Relaxed surfaces of Zr (P63/mmc)

Miller indices refer to the conventional cell with roughly a = 3.2 Å, c = 5.2 Å. A slab's termination, or an adsorbate's site, needn't be the most stable one. Unless it was free, the lattice is the bulk crystal's, which may come from another functional.

A (21-31) slab (Zr30), relaxed in r2SCAN:
30
Lattice="6.0895 0 0 1.7651 7.4184 0 0 0 29.7398" pbc="T T F"
Zr 3.449 1.076 7.741
Zr 4.404 4.152 7.847
Zr 1.522 3.595 8.577
Zr 2.799 6.597 8.767
Zr 5.833 6.281 9.58
Zr 5.467 1.73 9.828
Zr 2.45 1.374 10.594
Zr 3.691 4.325 10.793
Zr 6.784 3.909 11.643
Zr 1.994 6.828 11.826
Zr 5.053 6.467 12.708
Zr 4.575 1.968 12.878
Zr 1.545 1.588 13.727
Zr 2.84 4.513 13.91
Zr 5.907 4.135 14.769
Zr 7.208 7.059 14.971
Zr 4.185 6.682 15.83
Zr 3.715 2.188 16.013
Zr 0.685 1.808 16.862
Zr 1.972 4.727 17.031
Zr 5.031 4.366 17.914
Zr 6.331 7.286 18.097
Zr 3.334 6.87 18.947
Zr 2.81 2.402 19.146
Zr 5.882 2.046 19.912
Zr 1.192 4.914 20.16
Zr 4.226 4.597 20.973
Zr 3.738 0.182 21.163
Zr 2.621 7.043 21.893
Zr 1.812 2.7 21.999

A (21-34) slab (Zr30), relaxed in r2SCAN:
30
Lattice="7.6255 0 0 3.4816 7.5207 0 0 0 27.0205" pbc="T T F"
Zr 1.685 0.475 7.809
Zr 4.813 0.61 8.203
Zr 7.326 2.672 8.502
Zr 2.972 2.933 8.882
Zr 5.327 5.246 9.215
Zr 8.416 5.31 9.758
Zr 10.74 7.453 9.918
Zr 2.976 0.187 10.591
Zr 5.361 2.356 10.766
Zr 8.563 2.515 11.274
Zr 3.309 4.67 11.564
Zr 6.473 4.937 12.148
Zr 8.878 7.01 12.443
Zr 4.371 7.313 12.959
Zr 3.304 1.842 13.241
Zr 6.478 2.148 13.779
Zr 8.892 4.197 14.061
Zr 4.386 4.5 14.577
Zr 6.791 6.573 14.873
Zr 9.955 6.84 15.456
Zr 1.219 1.475 15.746
Zr 4.421 1.634 16.254
Zr 6.807 3.803 16.429
Zr 2.523 4.057 17.102
Zr 4.848 6.2 17.262
Zr 7.937 6.264 17.806
Zr 6.81 1.056 18.139
Zr 2.457 1.318 18.518
Zr 4.969 3.379 18.817
Zr 8.097 3.514 19.212

A (10-14) slab (Zr26), relaxed in r2SCAN:
26
Lattice="3.2455 0 0 0 12.3672 0 0 0 29.4426" pbc="T T F"
Zr 1.623 11.941 7.728
Zr 0 5.068 8.041
Zr 0 9.499 8.631
Zr 1.623 2.497 9.067
Zr 1.623 6.876 9.868
Zr 0 12.317 10.237
Zr 0 4.281 11.022
Zr 1.623 9.678 11.283
Zr 1.623 1.844 12.238
Zr 0 7.157 12.59
Zr 0 11.626 13.357
Zr 1.623 4.592 13.767
Zr 1.623 9.101 14.472
Zr 0 2.041 14.971
Zr 0 6.55 15.675
Zr 1.623 11.883 16.086
Zr 1.623 3.985 16.852
Zr 0 9.298 17.204
Zr 0 1.464 18.159
Zr 1.623 6.861 18.421
Zr 1.623 11.192 19.205
Zr 0 4.266 19.575
Zr 0 8.645 20.376
Zr 1.623 1.643 20.811
Zr 1.623 6.073 21.401
Zr 0 11.568 21.714

A (21-34) slab (Zr30), relaxed in r2SCAN:
30
Lattice="7.6255 0 0 3.4816 7.5207 0 0 0 26.7473" pbc="T T F"
Zr 4.882 6.276 7.741
Zr 3.777 0.715 7.998
Zr 7.043 0.999 8.51
Zr 1.888 3.065 8.644
Zr 4.998 3.435 9.147
Zr 7.379 5.601 9.374
Zr 2.882 5.718 9.945
Zr 1.815 0.381 10.325
Zr 5.07 0.656 10.78
Zr 7.496 2.798 10.998
Zr 2.996 3.015 11.582
Zr 5.372 5.101 11.84
Zr 8.498 5.407 12.41
Zr 10.955 7.418 12.731
Zr 2.95 0.213 13.25
Zr 5.423 2.299 13.497
Zr 8.525 2.615 14.016
Zr 3.356 4.626 14.337
Zr 6.482 4.933 14.908
Zr 8.859 7.018 15.166
Zr 4.359 7.235 15.749
Zr 3.303 1.857 15.967
Zr 6.558 2.132 16.422
Zr 8.972 4.315 16.803
Zr 4.475 4.432 17.373
Zr 6.856 6.598 17.601
Zr 9.966 6.969 18.104
Zr 1.329 1.513 18.237
Zr 4.596 1.797 18.75
Zr 6.972 3.758 19.006

A (21-33) slab (Zr30), relaxed in r2SCAN:
30
Lattice="6.0895 0 0 -0.8649 8.5431 0 0 0 27.7993" pbc="T T F"
Zr 1.384 8.26 7.787
Zr 4.434 7.311 7.874
Zr 1.469 2.62 8.527
Zr 4.488 1.568 8.597
Zr 0.591 5.784 9.259
Zr 3.638 4.656 9.454
Zr 0.642 0.173 10.291
Zr 2.835 7.624 10.426
Zr -0.174 3.115 11.054
Zr 2.909 2.143 11.236
Zr 5.034 6.033 11.981
Zr 1.992 5.106 12.123
Zr 4.998 0.516 12.982
Zr 1.091 8.122 13.136
Zr 1.13 2.553 13.926
Zr 4.165 3.532 13.874
Zr 3.339 6.506 14.663
Zr 0.297 5.568 14.817
Zr 3.303 0.978 15.676
Zr 0.262 0.051 15.818
Zr 2.387 3.942 16.563
Zr 5.469 2.97 16.745
Zr 1.596 7.004 17.374
Zr 4.653 5.912 17.508
Zr 1.658 1.428 18.345
Zr 4.704 0.3 18.541
Zr 0.807 4.516 19.202
Zr 3.826 3.464 19.273
Zr -0.003 7.316 19.925
Zr 3.047 6.367 20.013

A (31-41) slab (Zr30), relaxed in r2SCAN:
30
Lattice="6.0895 0 0 0.0354 10.014 0 0 0 25.9193" pbc="T T F"
Zr 1.82 9.077 7.757
Zr 0.929 6.104 7.885
Zr 0.252 1.563 8.339
Zr 5.029 8.662 8.444
Zr 4.527 4.467 9.055
Zr 3.285 1.342 9.201
Zr 1.502 4.068 9.91
Zr 2.898 6.94 9.956
Zr 1.069 9.646 10.648
Zr 5.97 6.692 10.689
Zr 5.423 2.284 11.323
Zr 4.174 9.355 11.498
Zr 3.727 4.859 12.126
Zr 2.427 1.937 12.246
Zr 1.975 7.532 12.929
Zr 0.69 4.597 12.99
Zr 0.203 0.179 13.673
Zr 5.028 7.271 13.794
Zr 4.581 2.775 14.422
Zr 3.332 9.846 14.596
Zr 2.785 5.438 15.23
Zr 1.597 2.484 15.271
Zr 5.857 5.19 15.963
Zr 1.163 8.062 16.009
Zr 5.435 0.774 16.718
Zr 4.228 7.663 16.864
Zr 3.726 3.468 17.475
Zr 2.378 0.553 17.581
Zr 1.737 6.026 18.034
Zr 0.845 3.053 18.162
